Relaxed structures: Fm-3m Au(111) on P-3m1 La2O2Se(01-11)

14 cells of Au(111) on 3 of La2O2Se(01-11), with [2-1-1] along [10-1-1]; the film is strained by −0.2% and −4.7% in the plane and +3.2% along its normal. The learned potential PET-MAD placed the film on the substrate, for up to three pairs of terminations. DFT then relaxed up to 6 Å on each side of the interface, with the rest of the substrate held and the rest of the film rigid, and the same atoms of each slab alone.

The interface (Au70La36O36Se18), relaxed in r2SCAN+rVV10:
160
Lattice="6.111 7.9754 0 -6.111 7.9754 0 0 0 43.2" pbc="T T F"
O -0.003 3.3 6.893
O -2.04 11.276 6.893
O 2.034 11.276 6.893
Se -2.039 7.755 7.378
Se 2.035 7.755 7.378
La -4.08 10.214 7.417
La -0.006 10.214 7.417
La 4.068 10.214 7.417
Se -0.002 15.73 7.378
La -4.076 5.404 7.803
La -0.002 5.404 7.803
La 4.072 5.404 7.803
O -2.038 4.385 8.571
O 2.036 4.385 8.571
O 0 12.36 8.571
O -4.076 9.692 9.761
O -0.002 9.692 9.761
O 4.072 9.692 9.761
La -0.004 0.635 10.514
La -2.041 8.611 10.514
La 2.033 8.611 10.514
Se -4.076 6.25 10.709
Se -0.002 6.25 10.709
Se 4.072 6.25 10.709
La -2.038 3.863 10.876
La 2.036 3.863 10.876
La -0.001 11.839 10.876
O 0 2.789 11.599
O -2.037 10.764 11.599
O 2.037 10.764 11.599
O 0 0.161 12.925
O -2.037 8.137 12.925
O 2.037 8.137 12.925
La -4.074 7.051 13.701
La 0 7.051 13.701
La 4.074 7.051 13.701
Se -2.037 4.683 13.844
Se 2.037 4.683 13.844
Se 0 12.658 13.844
La 0 2.314 13.987
La -2.037 10.289 13.987
La 2.037 10.289 13.987
O -4.074 9.204 14.763
O 0 9.204 14.763
O 4.074 9.204 14.763
O -4.074 6.576 16.09
O 0 6.576 16.09
O 4.074 6.576 16.09
La -2.037 5.49 16.866
La 2.037 5.49 16.866
La 0 13.466 16.866
Se 0 3.122 17.009
Se -2.037 11.097 17.009
Se 2.037 11.097 17.009
La -4.074 8.728 17.151
La 0 8.728 17.151
La 4.074 8.728 17.151
O -2.037 7.643 17.927
O 2.037 7.643 17.927
O 0 15.618 17.927
O -2.039 5.024 19.24
O 2.039 5.023 19.242
O 0.004 13 19.243
La -0.001 3.931 20.009
La -2.034 11.909 20.013
La 2.039 11.907 20.015
Se -4.071 9.535 20.184
Se 0.001 9.532 20.188
Se 4.074 9.53 20.188
La -2.04 7.175 20.312
La 2.037 7.172 20.313
La 0.004 15.148 20.316
O -0.006 6.132 21.049
O -4.07 6.127 21.066
O 4.079 6.13 21.06
O -0.006 3.399 22.306
O -2.013 11.383 22.317
O 2.037 11.391 22.321
La -4.067 10.437 23.15
La 0.005 10.425 23.164
La 4.08 10.424 23.161
La -4.065 5.615 23.435
La 0.003 5.626 23.41
La 4.075 5.625 23.426
Se 0.016 0.076 23.516
Se 2.031 8.067 23.496
Se -2.042 8.065 23.584
O 2.038 4.649 23.742
O -2.022 4.621 23.82
O 0.004 12.608 23.859
Au -5.788 7.661 26.198
Au 1.657 8.221 26.178
Au 0.774 2.54 26.335
Au -3.149 8.807 26.251
Au 2.086 11.066 26.334
Au -1.416 4.228 26.375
Au -0.983 7.086 26.387
Au 4.267 9.382 26.39
Au -0.523 9.939 26.402
Au -2.715 11.62 26.371
Au -0.106 12.766 26.387
Au 1.209 5.363 26.482
Au 3.815 6.513 26.53
Au -3.603 5.945 26.566
Au -0.241 1.235 28.837
Au 0.648 6.968 28.819
Au -4.173 7.546 28.826
Au 1.074 9.767 28.823
Au -3.737 10.343 28.831
Au -0.638 14.363 28.841
Au 0.187 4.075 28.884
Au 2.815 5.218 28.917
Au -1.967 5.812 28.898
Au 3.249 8.091 28.864
Au -1.556 8.654 28.859
Au 3.685 10.926 28.867
Au -1.113 11.495 28.876
Au 1.496 12.612 28.899
Au -0.81 2.812 31.296
Au 1.809 3.951 31.296
Au -2.993 4.521 31.296
Au -0.374 5.66 31.296
Au 2.245 6.8 31.296
Au -2.556 7.37 31.296
Au 4.864 7.939 31.296
Au 0.063 8.509 31.296
Au -4.739 9.079 31.296
Au 2.682 9.648 31.296
Au -2.12 10.218 31.296
Au 0.499 11.357 31.296
Au -1.683 13.066 31.296
Au 0.936 14.206 31.296
Au 0.796 2.629 33.751
Au -1.387 4.338 33.751
Au 1.232 5.477 33.751
Au -3.569 6.047 33.751
Au 3.851 6.616 33.751
Au -0.95 7.186 33.751
Au -5.752 7.756 33.751
Au 1.669 8.325 33.751
Au -3.133 8.895 33.751
Au 4.288 9.465 33.751
Au -0.514 10.034 33.751
Au 2.105 11.174 33.751
Au -2.696 11.743 33.751
Au -0.077 12.883 33.751
Au -0.216 1.302 36.272
Au 0.221 4.151 36.272
Au 2.84 5.29 36.272
Au -1.962 5.86 36.272
Au 0.657 6.999 36.272
Au -4.144 7.569 36.272
Au 3.276 8.139 36.272
Au -1.525 8.708 36.272
Au 1.093 9.848 36.272
Au -3.708 10.417 36.272
Au 3.712 10.987 36.272
Au -1.089 11.556 36.272
Au 1.53 12.696 36.272
Au -0.653 14.405 36.272

The strained slab of Fm-3m Au(111) alone (Au70), relaxed in r2SCAN+rVV10:
70
Lattice="6.111 7.9754 0 -6.111 7.9754 0 0 0 23.04" pbc="T T F"
Au 0.828 2.538 6.616
Au -1.354 4.247 6.616
Au 1.265 5.386 6.616
Au -3.537 5.956 6.616
Au 3.884 6.526 6.616
Au -0.918 7.096 6.616
Au -5.719 7.665 6.616
Au 1.701 8.235 6.616
Au -3.1 8.805 6.616
Au 4.32 9.374 6.616
Au -0.481 9.944 6.618
Au 2.138 11.083 6.616
Au -2.664 11.653 6.616
Au -0.045 12.793 6.616
Au -0.195 1.226 9.102
Au 0.242 4.075 9.103
Au 2.861 5.214 9.103
Au -1.941 5.784 9.102
Au 0.678 6.923 9.103
Au -4.124 7.492 9.103
Au 3.297 8.062 9.102
Au -1.505 8.632 9.103
Au 1.115 9.771 9.103
Au -3.687 10.341 9.102
Au 3.734 10.911 9.102
Au -1.068 11.48 9.103
Au 1.551 12.62 9.103
Au -0.632 14.329 9.103
Au -0.783 2.775 11.526
Au 1.836 3.914 11.526
Au -2.965 4.484 11.526
Au -0.346 5.623 11.526
Au 2.273 6.763 11.526
Au -2.529 7.332 11.526
Au 4.892 7.902 11.526
Au 0.09 8.472 11.526
Au -4.711 9.041 11.526
Au 2.709 9.611 11.526
Au -2.092 10.181 11.526
Au 0.527 11.32 11.526
Au -1.656 13.029 11.526
Au 0.963 14.168 11.526
Au 0.823 2.591 13.981
Au -1.359 4.3 13.981
Au 1.26 5.44 13.981
Au -3.542 6.009 13.981
Au 3.879 6.579 13.981
Au -0.923 7.149 13.981
Au -5.724 7.718 13.981
Au 1.696 8.288 13.981
Au -3.105 8.858 13.981
Au 4.315 9.427 13.981
Au -0.486 9.997 13.981
Au 2.133 11.136 13.981
Au -2.669 11.706 13.981
Au -0.05 12.845 13.981
Au -0.189 1.265 16.502
Au 0.248 4.114 16.502
Au 2.867 5.253 16.502
Au -1.935 5.822 16.502
Au 0.684 6.962 16.502
Au -4.117 7.532 16.502
Au 3.303 8.101 16.502
Au -1.498 8.671 16.502
Au 1.121 9.81 16.502
Au -3.681 10.38 16.502
Au 3.74 10.95 16.502
Au -1.062 11.519 16.502
Au 1.557 12.659 16.502
Au -0.625 14.368 16.502
